Relaxed structures from a DFT study of an O vacancy near the interface of amorphous Al2O3 on β-Ga2O3(-201)

They can include metastable forms and reference structures, such as a clean host or a free molecule. Learned potentials proposed many of the starting structures, and made any amorphous part.

A reaction's end (Al48Ga60H2O161, charge +2), relaxed in r2SCAN:
271
Lattice="10.5862 0 0 0.3246 10.5813 0 0 0 25.3893" pbc="T T T"
Al 0.466 9.918 0.033
Ga 5.972 8.671 0.127
Ga 3.683 6.648 0.213
Ga 7.836 0.132 0.43
Ga 9.885 2.243 0.354
Ga 1.695 4.223 0.445
O 3.385 4.846 0.814
O 5.451 6.935 0.785
O 7.609 9.063 1.036
O 0.991 2.66 1.09
O 6.215 4.005 1.148
O 0.403 5.502 1.076
O 4.767 9.942 1.1
O 9.595 0.459 1.184
O 3.887 1.901 1.232
O 8.393 6.124 1.164
O 6.657 1.422 1.258
O 2.616 7.682 1.28
O 10.493 8.481 1.311
O 1.853 10.419 1.313
O 8.83 3.375 1.417
Ga 6.469 5.875 2.01
Ga 4.352 3.751 2.074
Ga 2.088 1.591 2.228
Ga 1.047 7.175 2.236
Ga 8.7 8.013 2.185
Ga 3.22 9.266 2.157
Ga 5.079 0.783 2.408
Ga 7.283 2.889 2.471
Ga 9.394 4.935 2.477
Ga 10.852 10.103 2.631
O 4.953 5.297 3.12
O 2.779 3.2 3.162
O 7.133 7.348 3.157
O 3.33 0.378 3.292
O 5.519 2.516 3.326
O 9.906 6.705 3.259
O 7.679 4.626 3.356
O 2.08 6.028 3.428
O 4.296 8.188 3.417
O 1.501 8.823 3.404
O 0.64 1.065 3.495
O 9.271 9.434 3.464
O 6.463 10.254 3.513
O 8.33 1.763 3.608
O 10.528 3.925 3.584
Ga 3.799 6.489 3.93
Ga 6 8.529 3.999
Ga 7.805 0.094 4.15
Ga 10.019 2.255 4.143
Ga 1.672 4.351 4.053
Ga 3.213 0.525 5.139
Ga 9.775 6.879 5.121
Ga 5.403 2.645 5.174
Ga 7.581 4.762 5.197
Ga 1.403 8.954 5.236
O 4.907 0.968 5.731
O 9.276 5.213 5.748
O 7.087 3.086 5.775
O 3.689 6.61 5.848
O 0.86 7.287 5.757
O 3.081 9.445 5.762
O 4.254 3.839 5.936
O 1.511 4.494 5.926
O 6.436 5.967 5.929
O 5.888 8.714 5.892
O 7.707 0.259 6
O 2.079 1.716 5.956
O 9.882 2.387 6.002
O 8.636 8.05 5.957
O 10.817 10.163 5.989
Ga 2.695 3.261 6.937
Ga 4.878 5.393 6.905
Ga 1.928 6.231 6.931
Ga 7.08 7.484 6.938
Ga 4.131 8.352 6.911
Ga 0.524 1.136 6.969
Ga 8.132 2.025 7.014
Ga 10.307 4.143 6.975
Ga 9.257 9.587 6.973
Ga 6.282 10.48 6.955
O 9.336 0.772 8.02
O 6.571 1.443 8.026
O 0.939 2.907 7.978
O 8.764 3.559 8.049
O 3.138 5.032 7.965
O 0.384 5.647 8.024
O 5.313 7.133 7.955
O 2.569 7.768 7.953
O 7.488 9.228 7.989
O 4.757 9.884 7.986
O 1.56 0.074 8.219
O 3.72 2.212 8.197
O 5.915 4.361 8.208
O 8.097 6.432 8.238
O 10.28 8.537 8.241
Ga 3.268 0.51 8.707
Ga 5.408 2.681 8.696
Ga 1.415 8.953 8.725
Ga 7.607 4.76 8.808
Ga 9.804 6.847 8.765
Ga 0.813 3.067 9.816
Ga 3.004 5.193 9.812
Ga 5.214 7.269 9.801
Ga 7.404 9.346 9.83
Ga 9.257 0.885 9.869
O 0.356 1.379 10.395
O 2.504 3.519 10.39
O 4.687 5.626 10.433
O 6.888 7.693 10.449
O 9.056 9.815 10.475
O 3.19 0.663 10.588
O 5.308 2.823 10.591
O 1.856 6.37 10.645
O 4.068 8.458 10.603
O 1.302 9.09 10.593
O 6.279 10.571 10.647
O 8.107 2.054 10.726
O 10.257 4.207 10.701
O 7.502 4.857 10.696
O 9.686 6.986 10.655
Ga 1.441 0.284 11.511
Ga 6.455 1.605 11.497
Ga 3.554 2.466 11.591
Ga 2.504 7.891 11.618
Ga 10.128 8.715 11.638
Ga 4.697 9.982 11.594
Ga 8.739 3.599 11.729
Ga 5.733 4.574 11.663
Ga 0.297 5.791 11.661
Ga 7.928 6.626 11.696
O 2.053 1.849 12.616
O 2.921 9.637 12.61
O 10.803 10.255 12.554
O 4.794 1.205 12.663
O 4.184 3.982 12.652
O 6.37 6.064 12.728
O 8.573 8.184 12.694
O 6.979 3.235 12.75
O 9.147 5.407 12.766
O 0.696 7.561 12.793
O 9.841 2.507 12.931
O 1.377 4.789 12.854
O 3.512 6.919 12.95
O 5.749 8.974 12.859
H 7.446 0.361 12.954
Ga 0.935 3.126 13.346
Ga 5.224 7.322 13.44
Ga 7.456 9.408 13.421
Ga 3.058 5.218 13.451
Ga 10.079 0.875 13.781
H 6.777 1.219 13.995
Al 4.515 1.215 14.423
Al 2.724 9.765 14.359
Al 6.945 3.453 14.529
Al 9.156 5.535 14.567
Al 0.524 7.692 14.61
O 6.338 1.648 14.782
O 1.204 0.419 14.887
O 4.358 10.184 14.905
O 8.584 3.923 15.036
O 10.766 6.018 15.115
O 9.021 0.917 15.239
O 0.728 2.984 15.198
O 5.675 4.49 15.214
O 2.094 8.341 15.175
O 3.514 2.346 15.328
O 2.901 5.094 15.26
O 7.977 6.664 15.304
O 5.326 7.381 15.304
O 7.257 9.51 15.278
O 9.919 8.766 15.482
Al 6.392 6.06 15.924
Al 1.807 1.768 15.98
Al 4.028 3.923 16.11
Al 7.244 0.654 16.228
Al 9.603 2.825 16.225
Al 5.521 9.058 16.159
Al 1.343 5.195 16.439
Al 8.393 8.157 16.401
Al 10.254 10.329 16.44
O 7.812 2.366 16.877
O 5.572 0.201 16.976
Al 2.294 8.365 16.993
O 0.049 1.42 17.111
O 10.454 4.206 17.188
O 3.923 9.083 17.24
O 1.462 6.823 17.328
O 6.723 8.114 17.346
O 2.613 4.181 17.412
O 6.885 5.268 17.408
O 1.013 9.559 17.442
O 8.648 10.303 17.374
O 2.562 1.062 17.48
O 5.048 3.513 17.652
O 9.271 7.153 17.708
Al 4.051 0.169 17.897
Al 6.916 3.412 18.073
Al 1.056 0.522 18.311
Al 8.187 5.904 18.394
Al 3.766 4.113 18.727
Al 0.303 7.372 18.727
Al 10.205 4.079 18.93
O 8.442 4.198 18.948
Al 7.739 0.499 18.985
O 6.605 1.894 19.131
Al 6.601 8.234 19.143
O 4.35 0.433 19.635
O 4.14 5.554 19.649
O 10.677 5.716 19.568
O 2.078 7.896 19.589
O 7.465 6.773 19.741
O 4.893 8.327 19.697
O 0.471 2.834 19.83
O 7.507 9.587 19.781
O 9.142 0.671 19.936
O 10.28 8.569 19.916
O 1.164 0.163 19.956
O 3.457 2.913 19.979
Al 3.578 7.167 20.121
Al 5.187 2.061 20.272
Al 1.926 3.047 20.832
Al 4.405 9.704 20.791
Al 10.532 1.244 20.948
O 5.794 3.704 20.932
Al 1.223 9.085 20.853
Al 9.06 9.553 20.932
Al 5.01 5.282 21.334
Al 0.308 5.793 21.328
Al 7.97 6.467 21.427
O 1.648 4.633 21.671
O 9.225 5.204 21.835
O 4.071 6.841 21.795
O 2.906 9.402 21.753
O 8.648 7.997 21.95
O 10.605 10.201 21.935
O 5.397 1.449 21.951
O 1.56 1.798 21.961
O 0.901 7.306 21.99
O 6.385 6.214 22.084
O 5.536 9.295 22.074
O 9.497 2.184 22.245
O 8.143 10.528 22.328
Al 6.153 0.044 22.749
O 4.273 4.371 22.74
Al 5.599 3.11 22.755
Al 5.469 7.624 22.835
Al 8.886 3.705 22.91
Al 9.251 0.629 23.244
Al 2.641 4.736 23.176
O 7.183 3.675 23.475
Al 3.096 9.389 23.554
Al 1.734 1.698 23.691
Al 0.977 7.352 23.732
Al 8.621 8.261 23.707
O 6.908 7.942 23.993
O 3.052 0.508 24.094
O 2.057 3.385 24.154
O 2.188 6.112 24.209
O 9.867 7.013 24.241
O 4.257 8.136 24.183
O 1.52 8.934 24.257
O 0.234 1.006 24.365
O 5.264 2.391 24.395
O 9.751 4.123 24.412
O 9.41 9.706 24.413
O 6.191 10.476 24.499
O 8.261 1.654 24.677
Al 4.483 0.948 25.143
Al 6.81 2.856 25.14
Al 9.586 5.633 25.303

A reaction's end (Al48Ga60H2O161, charge +2), relaxed in r2SCAN:
271
Lattice="10.5862 0 0 0.3246 10.5813 0 0 0 25.3893" pbc="T T T"
Al 0.464 9.919 0.034
Ga 5.974 8.672 0.133
Ga 3.686 6.646 0.217
Ga 7.837 0.134 0.428
Ga 9.888 2.244 0.353
Ga 1.699 4.222 0.443
O 3.389 4.844 0.809
O 5.454 6.935 0.785
O 7.615 9.063 1.033
O 0.996 2.658 1.084
O 6.219 4.005 1.147
O 0.406 5.5 1.075
O 4.77 9.943 1.097
O 9.598 0.46 1.18
O 3.892 1.902 1.232
O 8.395 6.123 1.166
O 6.661 1.425 1.254
O 2.618 7.683 1.278
O 10.495 8.482 1.31
O 1.856 10.42 1.312
O 8.835 3.378 1.415
Ga 6.474 5.876 2.011
Ga 4.356 3.752 2.075
Ga 2.091 1.592 2.228
Ga 1.051 7.176 2.239
Ga 8.704 8.015 2.187
Ga 3.223 9.266 2.16
Ga 5.083 0.785 2.409
Ga 7.288 2.891 2.472
Ga 9.4 4.936 2.481
Ga 10.856 10.105 2.632
O 4.958 5.297 3.117
O 2.783 3.201 3.158
O 7.138 7.35 3.156
O 3.334 0.379 3.291
O 5.526 2.517 3.327
O 9.912 6.706 3.26
O 7.684 4.626 3.357
O 2.088 6.028 3.426
O 4.302 8.187 3.415
O 1.506 8.825 3.403
O 0.645 1.067 3.493
O 9.275 9.437 3.462
O 6.469 10.254 3.509
O 8.337 1.763 3.605
O 10.536 3.925 3.582
Ga 3.805 6.488 3.934
Ga 6.005 8.529 4.001
Ga 10.024 2.256 4.147
Ga 1.679 4.352 4.055
Ga 7.81 0.096 4.151
Ga 3.223 0.525 5.141
Ga 9.783 6.88 5.124
Ga 5.413 2.644 5.179
Ga 7.591 4.761 5.2
Ga 1.412 8.955 5.237
O 4.918 0.964 5.73
O 9.288 5.212 5.746
O 7.1 3.084 5.775
O 3.701 6.606 5.848
O 0.871 7.286 5.753
O 3.092 9.442 5.758
O 4.263 3.84 5.933
O 1.522 4.494 5.927
O 6.446 5.964 5.932
O 5.897 8.712 5.892
O 7.714 0.259 6.001
O 2.092 1.717 5.958
O 9.892 2.388 6.004
O 8.643 8.051 5.957
O 10.826 10.165 5.989
Ga 2.71 3.261 6.941
Ga 4.891 5.386 6.912
Ga 1.939 6.228 6.93
Ga 7.088 7.482 6.941
Ga 4.144 8.348 6.909
Ga 0.533 1.139 6.971
Ga 8.14 2.026 7.021
Ga 10.318 4.144 6.978
Ga 9.263 9.591 6.974
Ga 6.294 10.481 6.96
O 2.582 7.766 7.942
O 9.344 0.773 8.021
O 6.582 1.441 8.03
O 0.955 2.911 7.978
O 3.15 5.029 7.968
O 0.392 5.651 8.021
O 5.324 7.128 7.955
O 7.497 9.229 7.995
O 4.768 9.883 7.985
O 8.777 3.56 8.052
O 1.574 0.073 8.213
O 3.74 2.215 8.203
O 5.925 4.351 8.217
O 8.105 6.427 8.236
O 10.29 8.536 8.23
Ga 3.282 0.513 8.699
Ga 5.427 2.671 8.733
Ga 1.425 8.949 8.707
Ga 7.616 4.757 8.815
Ga 9.809 6.851 8.76
Ga 0.831 3.071 9.818
Ga 3.027 5.184 9.818
Ga 5.234 7.262 9.803
Ga 7.413 9.356 9.841
Ga 9.257 0.894 9.874
O 0.367 1.379 10.37
O 2.521 3.515 10.406
O 4.706 5.623 10.445
O 6.906 7.694 10.446
O 9.076 9.813 10.469
O 3.2 0.667 10.584
O 5.325 2.811 10.621
O 1.877 6.379 10.627
O 9.691 6.996 10.65
O 4.093 8.465 10.589
O 1.326 9.082 10.573
O 5.982 0.004 10.675
O 8.116 2.053 10.744
O 10.282 4.214 10.706
O 7.517 4.854 10.701
Ga 1.463 0.258 11.444
Ga 6.479 1.608 11.59
Ga 3.565 2.455 11.621
Ga 0.306 5.82 11.635
Ga 2.533 7.896 11.595
Ga 4.719 9.989 11.595
Ga 8.752 3.597 11.734
Ga 5.753 4.556 11.677
Ga 7.937 6.629 11.701
Ga 10.124 8.731 11.655
O 10.851 10.267 12.53
O 2 1.87 12.61
O 2.952 9.633 12.597
O 4.781 1.196 12.678
O 4.188 3.986 12.659
O 6.38 6.061 12.726
O 8.572 8.18 12.708
O 6.984 3.219 12.763
O 9.156 5.397 12.762
O 0.689 7.571 12.784
O 9.886 2.539 12.929
O 1.41 4.877 12.85
O 5.76 8.968 12.852
H 7.541 0.323 12.982
O 3.529 6.948 12.957
Ga 0.952 3.237 13.313
Ga 5.251 7.322 13.44
Ga 7.448 9.423 13.43
Ga 3.102 5.246 13.455
Ga 10.475 0.967 13.743
Al 2.806 9.708 14.348
H 8.391 0.579 14.408
Al 4.638 1.192 14.464
Al 6.923 3.31 14.566
Al 9.136 5.503 14.557
Al 0.498 7.677 14.594
O 1.336 0.403 14.877
O 6.29 1.664 14.949
O 4.416 10.142 14.923
O 9.109 0.818 15.031
O 8.579 3.888 15.043
O 10.75 5.998 15.113
O 0.719 2.919 15.167
O 5.674 4.458 15.2
O 2.067 8.331 15.169
O 3.536 2.317 15.324
O 2.901 5.074 15.255
O 7.954 6.628 15.293
O 5.311 7.347 15.312
O 7.227 9.484 15.307
O 9.877 8.733 15.486
Al 1.884 1.768 15.945
Al 6.373 6.003 15.894
Al 4.055 3.896 16.093
Al 5.482 9.024 16.179
Al 7.005 0.714 16.329
Al 9.613 2.885 16.259
Al 1.364 5.207 16.442
Al 8.33 8.12 16.367
Al 10.16 10.27 16.456
O 7.855 2.361 16.895
O 10.525 1.37 17.036
Al 2.236 8.364 16.986
O 5.478 0.136 17.077
O 10.489 4.204 17.196
O 1.435 6.819 17.332
O 3.852 9.058 17.251
O 8.564 10.367 17.335
O 2.625 4.177 17.402
O 6.874 5.258 17.404
O 6.696 8.098 17.362
O 0.939 9.544 17.444
O 2.49 1.057 17.494
O 5.057 3.502 17.653
O 9.242 7.157 17.705
Al 3.949 0.125 17.951
Al 6.924 3.419 18.069
Al 0.959 0.533 18.293
Al 8.157 5.917 18.396
Al 3.777 4.12 18.717
Al 0.276 7.375 18.727
Al 10.207 4.097 18.939
O 8.447 4.213 18.941
Al 7.742 0.511 18.993
O 6.598 1.893 19.122
Al 6.591 8.248 19.15
O 4.144 5.565 19.637
O 10.674 5.725 19.574
O 2.064 7.896 19.591
O 4.306 0.445 19.666
O 4.88 8.35 19.697
O 0.475 2.83 19.81
O 7.448 6.78 19.751
O 7.514 9.595 19.781
O 1.157 0.158 19.933
O 9.165 0.678 19.908
O 10.265 8.568 19.92
O 3.459 2.927 19.974
Al 3.574 7.175 20.111
Al 5.175 2.066 20.268
Al 1.926 3.05 20.822
Al 1.218 9.084 20.848
Al 4.391 9.71 20.813
Al 10.54 1.242 20.948
O 5.795 3.709 20.925
Al 9.056 9.549 20.938
Al 5.007 5.288 21.328
Al 0.305 5.799 21.334
Al 7.963 6.469 21.434
O 1.641 4.633 21.666
O 9.221 5.207 21.834
O 4.071 6.849 21.784
O 2.892 9.405 21.763
O 5.399 1.455 21.947
O 10.602 10.203 21.928
O 1.562 1.798 21.95
O 0.894 7.31 21.994
O 8.641 7.999 21.958
O 6.38 6.213 22.093
O 5.535 9.299 22.081
O 9.5 2.186 22.236
O 8.143 10.542 22.316
Al 6.155 0.051 22.749
O 4.269 4.373 22.731
Al 5.6 3.115 22.752
Al 5.465 7.625 22.839
Al 8.886 3.705 22.909
Al 9.25 0.634 23.242
Al 2.638 4.735 23.171
O 7.184 3.676 23.472
Al 3.09 9.387 23.563
Al 1.736 1.698 23.685
Al 0.975 7.351 23.737
Al 8.619 8.256 23.718
O 6.904 7.943 23.997
O 3.053 0.509 24.092
O 2.058 3.383 24.148
O 2.185 6.11 24.206
O 9.865 7.01 24.245
O 4.252 8.133 24.183
O 1.516 8.933 24.262
O 0.235 1.006 24.358
O 5.264 2.395 24.391
O 9.754 4.122 24.408
O 9.407 9.708 24.408
O 6.197 10.48 24.498
O 8.263 1.657 24.672
Al 4.485 0.95 25.142
Al 6.81 2.857 25.14
Al 9.587 5.628 25.306

A reaction's end (Al48Ga60H2O161, charge +2), relaxed in r2SCAN:
271
Lattice="10.5862 0 0 0.3246 10.5813 0 0 0 25.3893" pbc="T T T"
Al 0.463 9.919 0.029
Ga 5.974 8.67 0.128
Ga 3.682 6.647 0.211
Ga 9.884 2.243 0.347
Ga 7.835 0.131 0.424
Ga 1.694 4.222 0.44
O 3.383 4.845 0.813
O 5.45 6.934 0.787
O 7.608 9.064 1.038
O 0.989 2.66 1.09
O 6.215 4.004 1.148
O 0.4 5.501 1.075
O 4.767 9.94 1.1
O 9.595 0.458 1.181
O 3.887 1.899 1.231
O 8.391 6.122 1.164
O 6.658 1.421 1.258
O 2.617 7.68 1.281
O 10.492 8.48 1.311
O 1.853 10.418 1.311
O 8.83 3.373 1.416
Ga 6.47 5.873 2.009
Ga 4.352 3.75 2.07
Ga 2.088 1.589 2.223
Ga 1.046 7.173 2.233
Ga 8.7 8.013 2.184
Ga 3.221 9.265 2.155
Ga 5.081 0.781 2.404
Ga 7.283 2.887 2.469
Ga 9.395 4.934 2.474
Ga 10.851 10.102 2.627
O 4.954 5.295 3.119
O 2.78 3.198 3.16
O 7.135 7.347 3.159
O 3.331 0.377 3.29
O 5.52 2.514 3.323
O 9.906 6.704 3.259
O 7.679 4.624 3.354
O 2.079 6.029 3.428
O 4.296 8.189 3.419
O 1.502 8.823 3.403
O 0.641 1.063 3.493
O 9.272 9.433 3.466
O 6.463 10.254 3.515
O 8.329 1.762 3.609
O 10.527 3.925 3.584
Ga 3.799 6.489 3.925
Ga 1.673 4.349 4.046
Ga 6.001 8.528 3.999
Ga 7.806 0.093 4.149
Ga 10.02 2.253 4.138
Ga 3.215 0.526 5.135
Ga 9.776 6.881 5.119
Ga 5.404 2.645 5.169
Ga 7.581 4.764 5.193
Ga 1.406 8.956 5.233
O 4.908 0.969 5.733
O 9.276 5.215 5.747
O 7.087 3.088 5.775
O 3.691 6.612 5.845
O 0.86 7.291 5.761
O 3.083 9.447 5.764
O 2.078 1.717 5.947
O 4.256 3.84 5.931
O 1.512 4.494 5.92
O 6.438 5.972 5.925
O 5.892 8.718 5.895
O 7.707 0.26 6.001
O 9.882 2.384 5.998
O 8.64 8.052 5.963
O 10.82 10.162 5.993
Ga 2.694 3.261 6.928
Ga 4.878 5.396 6.896
Ga 1.934 6.23 6.925
Ga 7.081 7.486 6.939
Ga 4.136 8.355 6.911
Ga 0.528 1.138 6.965
Ga 8.133 2.023 7.01
Ga 10.311 4.14 6.967
Ga 9.258 9.591 6.975
Ga 6.285 10.482 6.957
O 9.334 0.77 8.022
O 6.57 1.445 8.029
O 0.94 2.905 7.972
O 8.768 3.555 8.044
O 3.142 5.032 7.958
O 0.39 5.644 8.016
O 5.317 7.137 7.954
O 2.575 7.767 7.953
O 7.494 9.236 8.001
O 4.763 9.885 7.994
O 1.565 0.075 8.214
O 3.715 2.21 8.185
O 5.917 4.367 8.196
O 8.101 6.431 8.233
O 10.279 8.544 8.252
Ga 3.271 0.512 8.71
Ga 5.4 2.689 8.675
Ga 9.811 6.844 8.749
Ga 1.42 8.955 8.714
Ga 7.61 4.757 8.793
Ga 0.817 3.063 9.811
Ga 3.012 5.19 9.807
Ga 5.226 7.276 9.8
Ga 7.417 9.352 9.845
Ga 9.257 0.891 9.87
O 0.361 1.372 10.383
O 2.505 3.52 10.384
O 4.692 5.634 10.43
O 6.906 7.692 10.442
O 9.064 9.825 10.511
O 3.203 0.663 10.588
O 5.28 2.844 10.566
O 1.864 6.372 10.634
O 9.701 6.977 10.641
O 4.099 8.466 10.627
O 1.321 9.091 10.588
O 8.101 2.042 10.741
O 10.258 4.197 10.698
O 7.506 4.852 10.679
O 6.326 10.573 10.716
Ga 1.452 0.288 11.512
Ga 6.412 1.674 11.499
Ga 3.545 2.464 11.601
Ga 0.307 5.784 11.649
Ga 7.946 6.576 11.641
Ga 2.52 7.891 11.611
Ga 10.177 8.712 11.619
Ga 4.718 10.002 11.625
Ga 8.747 3.582 11.743
Ga 5.731 4.58 11.665
H 7.895 0.178 12.621
O 2.035 1.854 12.597
O 4.18 3.982 12.64
O 2.95 9.635 12.615
O 10.819 10.255 12.557
O 4.809 1.196 12.667
O 6.962 3.238 12.718
O 6.373 6.075 12.708
O 8.62 8.128 12.661
O 1.375 4.786 12.845
O 9.146 5.38 12.76
O 0.707 7.554 12.784
O 9.847 2.483 12.935
O 3.481 6.897 12.95
O 5.769 8.923 12.88
H 7.62 0.492 13.263
Ga 0.928 3.131 13.345
Ga 5.175 7.269 13.443
Ga 3.049 5.191 13.458
Ga 7.427 8.991 13.611
Ga 10.184 0.873 13.824
Al 2.781 9.763 14.37
Al 4.665 1.207 14.475
Al 6.918 3.336 14.527
Al 9.145 5.503 14.57
Al 0.534 7.676 14.61
O 1.262 0.42 14.88
O 6.337 1.676 14.889
O 4.417 10.165 14.916
O 8.56 3.89 15.042
O 10.764 5.998 15.107
O 9.06 0.904 15.234
O 0.743 2.969 15.197
O 5.685 4.486 15.185
O 2.108 8.337 15.166
O 3.541 2.325 15.313
O 2.91 5.079 15.261
O 7.984 6.695 15.272
O 5.344 7.367 15.3
O 7.267 9.482 15.316
O 9.923 8.753 15.476
Al 6.415 6.027 15.898
Al 1.862 1.773 15.971
Al 4.063 3.899 16.092
Al 7.232 0.709 16.177
Al 9.612 2.801 16.238
Al 5.51 9.042 16.196
Al 1.35 5.172 16.44
Al 10.249 10.321 16.448
Al 8.409 8.183 16.469
O 5.593 0.151 17.022
O 7.899 2.328 16.967
Al 2.292 8.35 16.986
O 0.065 1.4 17.11
O 10.458 4.194 17.189
O 1.467 6.807 17.323
O 3.917 9.064 17.25
O 8.633 10.258 17.337
O 2.622 4.152 17.401
O 6.926 5.249 17.382
O 6.72 8.087 17.362
O 1.015 9.541 17.438
O 2.582 1.047 17.48
O 5.071 3.52 17.65
O 9.281 7.145 17.723
Al 4.062 0.155 17.914
Al 6.941 3.401 18.086
Al 1.072 0.507 18.299
Al 8.188 5.9 18.403
Al 3.777 4.106 18.716
Al 0.318 7.363 18.735
Al 7.731 0.499 18.945
Al 10.205 4.074 18.932
O 8.445 4.207 18.979
O 6.593 1.891 19.141
Al 6.593 8.231 19.152
O 4.141 5.549 19.646
O 10.688 5.709 19.57
O 2.073 7.886 19.591
O 4.341 0.43 19.652
O 7.457 6.768 19.744
O 4.886 8.325 19.703
O 0.469 2.829 19.832
O 7.505 9.588 19.767
O 1.161 0.157 19.948
O 9.132 0.664 19.915
O 10.279 8.563 19.914
O 3.461 2.913 19.976
Al 3.575 7.159 20.12
Al 5.184 2.058 20.279
Al 1.928 3.042 20.828
Al 4.396 9.7 20.799
Al 10.524 1.244 20.929
O 5.794 3.702 20.941
Al 1.216 9.084 20.852
Al 9.052 9.557 20.915
Al 5.008 5.279 21.335
Al 0.309 5.787 21.33
Al 7.968 6.463 21.428
O 1.649 4.628 21.672
O 9.225 5.204 21.839
O 4.068 6.837 21.795
O 2.897 9.397 21.757
O 8.642 7.997 21.944
O 10.598 10.203 21.925
O 5.392 1.449 21.959
O 1.562 1.793 21.955
O 0.897 7.301 21.991
O 6.383 6.211 22.088
O 5.53 9.293 22.08
O 9.494 2.182 22.237
O 8.139 10.526 22.324
Al 6.151 0.042 22.749
O 4.273 4.372 22.746
Al 5.599 3.11 22.757
Al 5.467 7.62 22.836
Al 8.885 3.702 22.907
Al 9.25 0.627 23.234
Al 2.639 4.732 23.175
O 7.183 3.676 23.478
Al 3.093 9.384 23.556
Al 1.734 1.694 23.684
Al 0.973 7.348 23.732
Al 8.619 8.262 23.699
O 6.907 7.941 23.994
O 3.051 0.504 24.094
O 2.057 3.38 24.153
O 2.182 6.107 24.211
O 9.863 7.013 24.24
O 4.253 8.129 24.185
O 1.517 8.93 24.258
O 0.233 1.004 24.36
O 5.264 2.392 24.398
O 9.752 4.119 24.411
O 9.408 9.706 24.41
O 6.193 10.475 24.5
O 8.26 1.654 24.675
Al 4.482 0.948 25.14
Al 6.811 2.856 25.139
Al 9.583 5.631 25.3
